Relaxed structures: NaLiO2

Films of NaLiO2 with (11-20) faces were cut to different thicknesses. Each has the bulk's composition, and bare surfaces. Indices refer to the conventional cell of the ordered crystal (P63/mmc). The in-plane lattice was held at the bulk's, and all atoms relaxed.

NaLiO2 (P63/mmc), relaxed in HSE06:
{"group": "P6_3/mmc", "cell": {"a": 3.283, "c": 8.683}, "sites": [["Li", "2c", "1/3", "2/3", 0.25], ["Na", "2a", 0, 0, 0], ["O", "4f", "1/3", "2/3", 0.6644]]}

NaLiO2 (P63/mmc), relaxed in PBEsol:
{"group": "P6_3/mmc", "cell": {"a": 3.29, "c": 8.667}, "sites": [["Li", "2c", "1/3", "2/3", 0.25], ["Na", "2a", 0, 0, 0], ["O", "4f", "1/3", "2/3", 0.6632]]}

NaLiO2 (P63/mmc), relaxed in r2SCAN+D4:
{"group": "P6_3/mmc", "cell": {"a": 3.266, "c": 8.63}, "sites": [["Li", "2c", "1/3", "2/3", 0.25], ["Na", "2a", 0, 0, 0], ["O", "4f", "1/3", "2/3", 0.6624]]}

The (11-20) surface of NaLiO2 (P63/mmc), 4.9 Å film, relaxed in HSE06:
24
Lattice="8.6826 0 0 0 5.687 0 0 0 16.2897" pbc="T T F"
Na 0 2.844 6.465
Na 4.341 2.844 6.465
O 1.425 1.105 6.569
O 2.916 1.105 6.569
O 5.766 4.582 6.569
O 7.258 4.582 6.569
Li 6.512 0.541 6.774
Li 2.171 5.146 6.774
Na 0 0 8.145
Na 4.341 0 8.145
O 5.769 1.766 8.145
O 7.255 1.766 8.145
Li 2.171 1.987 8.145
Li 6.512 3.7 8.145
O 1.427 3.921 8.145
O 2.914 3.921 8.145
Li 6.512 0.541 9.516
Li 2.171 5.146 9.516
O 1.425 1.105 9.72
O 2.916 1.105 9.72
O 5.766 4.582 9.72
O 7.258 4.582 9.72
Na 0 2.844 9.825
Na 4.341 2.844 9.825

The (11-20) surface of NaLiO2 (P63/mmc), 4.9 Å film, relaxed in PBEsol:
24
Lattice="8.6675 0 0 0 5.6977 0 0 0 16.2897" pbc="T T F"
Na 0 2.849 6.462
Na 4.334 2.849 6.462
O 1.412 1.099 6.564
O 2.922 1.099 6.564
O 5.746 4.599 6.564
O 7.255 4.599 6.564
Li 6.501 0.555 6.765
Li 2.167 5.142 6.765
Na 0 0 8.145
Na 4.334 0 8.145
O 5.746 1.781 8.145
O 7.255 1.781 8.145
Li 2.167 1.982 8.145
Li 6.501 3.715 8.145
O 1.412 3.917 8.145
O 2.921 3.917 8.145
Li 6.501 0.555 9.525
Li 2.167 5.142 9.525
O 1.412 1.099 9.726
O 2.922 1.099 9.726
O 5.746 4.599 9.726
O 7.255 4.599 9.726
Na 0 2.849 9.828
Na 4.334 2.849 9.828

The (11-20) surface of NaLiO2 (P63/mmc), 4.9 Å film, relaxed in r2SCAN:
24
Lattice="8.6529 0 0 0 5.6708 0 0 0 16.2897" pbc="T T F"
Na 0 2.835 6.466
Na 4.326 2.835 6.466
O 1.404 1.084 6.574
O 2.923 1.084 6.574
O 5.73 4.586 6.574
O 7.249 4.586 6.574
Li 6.49 0.565 6.765
Li 2.163 5.106 6.765
Na 0 0 8.145
Na 4.326 0 8.145
O 5.732 1.781 8.145
O 7.248 1.781 8.145
Li 2.163 1.97 8.145
Li 6.49 3.701 8.145
O 1.405 3.89 8.145
O 2.921 3.89 8.145
Li 6.49 0.565 9.525
Li 2.163 5.106 9.525
O 1.404 1.084 9.716
O 2.923 1.084 9.716
O 5.73 4.586 9.716
O 7.249 4.586 9.716
Na 0 2.835 9.824
Na 4.326 2.835 9.824

The (11-20) surface of NaLiO2 (P63/mmc), 4.9 Å film, relaxed in r2SCAN+D4:
24
Lattice="8.6295 0 0 0 5.6562 0 0 0 16.2897" pbc="T T F"
Na 0 2.828 6.463
Na 4.315 2.828 6.463
O 1.398 1.077 6.573
O 2.917 1.077 6.573
O 5.713 4.579 6.573
O 7.232 4.579 6.573
Li 6.472 0.57 6.765
Li 2.157 5.086 6.765
Na 0 0 8.145
Na 4.315 0 8.145
O 5.714 1.781 8.145
O 7.23 1.781 8.145
Li 2.157 1.961 8.145
Li 6.472 3.695 8.145
O 1.399 3.875 8.145
O 2.915 3.875 8.145
Li 6.472 0.57 9.525
Li 2.157 5.086 9.525
O 1.398 1.077 9.716
O 2.917 1.077 9.716
O 5.713 4.579 9.716
O 7.232 4.579 9.716
Na 0 2.828 9.827
Na 4.315 2.828 9.827

The (11-20) surface of NaLiO2 (P63/mmc), 6.6 Å film, relaxed in HSE06:
32
Lattice="8.6826 0 0 0 5.687 0 0 0 17.9346" pbc="T T F"
Na 0 2.844 6.435
Na 4.341 2.844 6.435
O 1.425 1.091 6.627
O 2.916 1.091 6.627
O 5.766 4.596 6.627
O 7.258 4.596 6.627
Li 6.512 0.562 6.794
Li 2.171 5.125 6.794
O 5.768 1.812 8.062
O 7.256 1.812 8.062
Li 2.171 1.991 8.146
Li 6.512 3.696 8.146
O 1.427 3.875 8.062
O 2.915 3.875 8.062
Na 0 0 8.172
Na 4.341 0 8.172
Li 6.512 0.853 9.788
Na 0 2.844 9.762
Na 4.341 2.844 9.762
Li 2.171 4.834 9.788
O 1.427 1.032 9.873
O 2.915 1.032 9.873
O 5.768 4.655 9.873
O 7.256 4.655 9.873
Li 2.171 2.282 11.141
Li 6.512 3.405 11.141
O 5.766 1.752 11.308
O 7.258 1.752 11.308
O 1.425 3.935 11.308
O 2.916 3.935 11.308
Na 0 0 11.499
Na 4.341 0 11.499

The (11-20) surface of NaLiO2 (P63/mmc), 6.6 Å film, relaxed in PBEsol:
32
Lattice="8.6675 0 0 0 5.6977 0 0 0 17.9346" pbc="T T F"
Na 0 2.849 6.43
Na 4.334 2.849 6.43
O 1.412 1.089 6.624
O 2.922 1.089 6.624
O 5.746 4.609 6.624
O 7.256 4.609 6.624
Li 6.501 0.572 6.78
Li 2.167 5.126 6.78
O 5.746 1.822 8.058
O 7.255 1.822 8.058
O 1.412 3.876 8.058
O 2.921 3.876 8.058
Na 0 0 8.178
Na 4.334 0 8.178
Li 2.167 1.985 8.155
Li 6.501 3.712 8.155
Li 6.501 0.863 9.779
Na 0 2.849 9.756
Na 4.334 2.849 9.756
Li 2.167 4.834 9.779
O 1.412 1.027 9.877
O 2.921 1.027 9.877
O 5.746 4.671 9.877
O 7.255 4.671 9.877
Li 2.167 2.277 11.155
Li 6.501 3.421 11.155
O 5.746 1.76 11.31
O 7.256 1.76 11.31
O 1.412 3.938 11.31
O 2.922 3.938 11.31
Na 0 0 11.505
Na 4.334 0 11.505

The (11-20) surface of NaLiO2 (P63/mmc), 6.6 Å film, relaxed in r2SCAN:
32
Lattice="8.6529 0 0 0 5.6708 0 0 0 17.9346" pbc="T T F"
Na 0 2.835 6.435
Na 4.326 2.835 6.435
O 1.403 1.076 6.637
O 2.923 1.076 6.637
O 5.73 4.595 6.637
O 7.25 4.595 6.637
Li 6.49 0.579 6.786
Li 2.163 5.092 6.786
O 5.731 1.818 8.065
O 7.248 1.818 8.065
O 1.405 3.852 8.065
O 2.921 3.852 8.065
Na 0 0 8.183
Na 4.326 0 8.183
Li 2.163 1.973 8.158
Li 6.49 3.698 8.158
Li 6.49 0.862 9.777
Na 0 2.835 9.751
Na 4.326 2.835 9.751
Li 2.163 4.808 9.777
O 1.405 1.017 9.869
O 2.921 1.017 9.869
O 5.731 4.654 9.869
O 7.248 4.654 9.869
Li 2.163 2.256 11.149
Li 6.49 3.415 11.149
O 5.73 1.76 11.298
O 7.25 1.76 11.298
O 1.403 3.911 11.298
O 2.923 3.911 11.298
Na 0 0 11.499
Na 4.326 0 11.499

The (11-20) surface of NaLiO2 (P63/mmc), 6.6 Å film, relaxed in r2SCAN+D4:
32
Lattice="8.6295 0 0 0 5.6562 0 0 0 17.9346" pbc="T T F"
Na 0 2.828 6.434
Na 4.315 2.828 6.434
O 1.398 1.069 6.637
O 2.917 1.069 6.637
O 5.712 4.587 6.637
O 7.232 4.587 6.637
Li 6.472 0.583 6.786
Li 2.157 5.073 6.786
O 5.714 1.817 8.068
O 7.23 1.817 8.068
O 1.399 3.839 8.068
O 2.915 3.839 8.068
Na 0 0 8.185
Na 4.315 0 8.185
Li 2.157 1.965 8.159
Li 6.472 3.692 8.159
Na 0 2.828 9.749
Na 4.315 2.828 9.749
Li 6.472 0.864 9.776
Li 2.157 4.793 9.776
O 1.399 1.011 9.867
O 2.915 1.011 9.867
O 5.714 4.645 9.867
O 7.23 4.645 9.867
Li 2.157 2.245 11.148
Li 6.472 3.412 11.148
O 5.712 1.759 11.298
O 7.232 1.759 11.298
O 1.398 3.898 11.298
O 2.917 3.898 11.298
Na 0 0 11.501
Na 4.315 0 11.501

The (11-20) surface of NaLiO2 (P63/mmc), 8.2 Å film, relaxed in HSE06:
40
Lattice="8.6826 0 0 0 5.687 0 0 0 19.5794" pbc="T T F"
Na 0 2.844 6.442
Na 4.341 2.844 6.442
O 1.425 1.084 6.598
O 2.916 1.084 6.598
O 5.766 4.603 6.598
O 7.257 4.603 6.598
Li 6.512 0.566 6.824
Li 2.171 5.121 6.824
Na 0 0 8.136
Na 4.341 0 8.136
O 5.768 1.826 8.11
O 7.256 1.826 8.11
Li 2.171 1.954 8.15
Li 6.512 3.733 8.15
O 1.427 3.861 8.11
O 2.915 3.861 8.11
Li 6.512 0.886 9.79
O 1.427 0.979 9.79
O 2.914 0.979 9.79
Na 0 2.844 9.79
Na 4.341 2.844 9.79
O 5.768 4.708 9.79
O 7.256 4.708 9.79
Li 2.171 4.801 9.79
Na 0 0 11.444
Na 4.341 0 11.444
Li 2.171 1.954 11.43
Li 6.512 3.733 11.43
O 5.768 1.826 11.47
O 7.256 1.826 11.47
O 1.427 3.861 11.47
O 2.915 3.861 11.47
Li 6.512 0.566 12.756
Li 2.171 5.121 12.756
O 1.425 1.084 12.981
O 2.916 1.084 12.981
O 5.766 4.603 12.981
O 7.257 4.603 12.981
Na 0 2.844 13.137
Na 4.341 2.844 13.137

The (11-20) surface of NaLiO2 (P63/mmc), 8.2 Å film, relaxed in PBEsol:
40
Lattice="8.6675 0 0 0 5.6977 0 0 0 19.5794" pbc="T T F"
Na 0 2.849 6.436
Na 4.334 2.849 6.436
O 1.412 1.081 6.591
O 2.921 1.081 6.591
O 5.746 4.617 6.591
O 7.255 4.617 6.591
Li 6.501 0.576 6.809
Li 2.167 5.121 6.809
Na 0 0 8.137
Na 4.334 0 8.137
O 5.746 1.835 8.106
O 7.255 1.835 8.106
O 1.412 3.862 8.106
O 2.921 3.862 8.106
Li 2.167 1.952 8.151
Li 6.501 3.746 8.151
Li 6.501 0.895 9.79
O 1.414 0.976 9.79
O 2.92 0.976 9.79
Na 0 2.849 9.79
Na 4.334 2.849 9.79
O 5.748 4.721 9.79
O 7.254 4.721 9.79
Li 2.167 4.803 9.79
Na 0 0 11.442
Na 4.334 0 11.442
Li 2.167 1.952 11.429
Li 6.501 3.746 11.429
O 5.746 1.835 11.473
O 7.255 1.835 11.473
O 1.412 3.862 11.473
O 2.921 3.862 11.473
Li 6.501 0.576 12.77
Li 2.167 5.121 12.77
O 1.412 1.081 12.989
O 2.921 1.081 12.989
O 5.746 4.617 12.989
O 7.255 4.617 12.989
Na 0 2.849 13.144
Na 4.334 2.849 13.144

The (11-20) surface of NaLiO2 (P63/mmc), 8.2 Å film, relaxed in r2SCAN:
40
Lattice="8.6529 0 0 0 5.6708 0 0 0 19.5794" pbc="T T F"
Na 0 2.835 6.446
Na 4.326 2.835 6.446
O 1.404 1.068 6.608
O 2.923 1.068 6.608
O 5.73 4.603 6.608
O 7.249 4.603 6.608
Li 6.49 0.584 6.817
Li 2.163 5.087 6.817
Na 0 0 8.145
Na 4.326 0 8.145
O 5.731 1.832 8.116
O 7.248 1.832 8.116
O 1.405 3.839 8.116
O 2.922 3.839 8.116
Li 2.163 1.941 8.158
Li 6.49 3.73 8.158
Li 6.49 0.894 9.79
O 1.406 0.969 9.79
O 2.92 0.969 9.79
Na 0 2.835 9.79
Na 4.326 2.835 9.79
O 5.733 4.702 9.79
O 7.247 4.702 9.79
Li 2.163 4.777 9.79
Na 0 0 11.434
Na 4.326 0 11.434
Li 2.163 1.941 11.421
Li 6.49 3.73 11.421
O 5.731 1.832 11.464
O 7.248 1.832 11.464
O 1.405 3.839 11.464
O 2.922 3.839 11.464
Li 6.49 0.584 12.762
Li 2.163 5.087 12.762
O 1.404 1.068 12.972
O 2.923 1.068 12.972
O 5.73 4.603 12.972
O 7.249 4.603 12.972
Na 0 2.835 13.133
Na 4.326 2.835 13.133

The (11-20) surface of NaLiO2 (P63/mmc), 8.2 Å film, relaxed in r2SCAN+D4:
40
Lattice="8.6295 0 0 0 5.6562 0 0 0 19.5794" pbc="T T F"
Na 0 2.828 6.446
Na 4.315 2.828 6.446
O 1.398 1.062 6.61
O 2.917 1.062 6.61
O 5.713 4.594 6.61
O 7.231 4.594 6.61
Li 6.472 0.588 6.819
Li 2.157 5.068 6.819
Na 0 0 8.148
Na 4.315 0 8.148
O 5.714 1.83 8.119
O 7.23 1.83 8.119
O 1.399 3.826 8.119
O 2.916 3.826 8.119
Li 2.157 1.933 8.161
Li 6.472 3.723 8.161
Li 6.472 0.895 9.79
O 1.4 0.965 9.79
O 2.914 0.965 9.79
Na 0 2.828 9.79
Na 4.315 2.828 9.79
O 5.715 4.692 9.79
O 7.229 4.692 9.79
Li 2.157 4.761 9.79
Na 0 0 11.431
Na 4.315 0 11.431
Li 2.157 1.933 11.419
Li 6.472 3.723 11.419
O 5.714 1.83 11.46
O 7.23 1.83 11.46
O 1.399 3.826 11.46
O 2.916 3.826 11.46
Li 6.472 0.588 12.76
Li 2.157 5.068 12.76
O 1.398 1.062 12.969
O 2.917 1.062 12.969
O 5.713 4.594 12.969
O 7.231 4.594 12.969
Na 0 2.828 13.133
Na 4.315 2.828 13.133
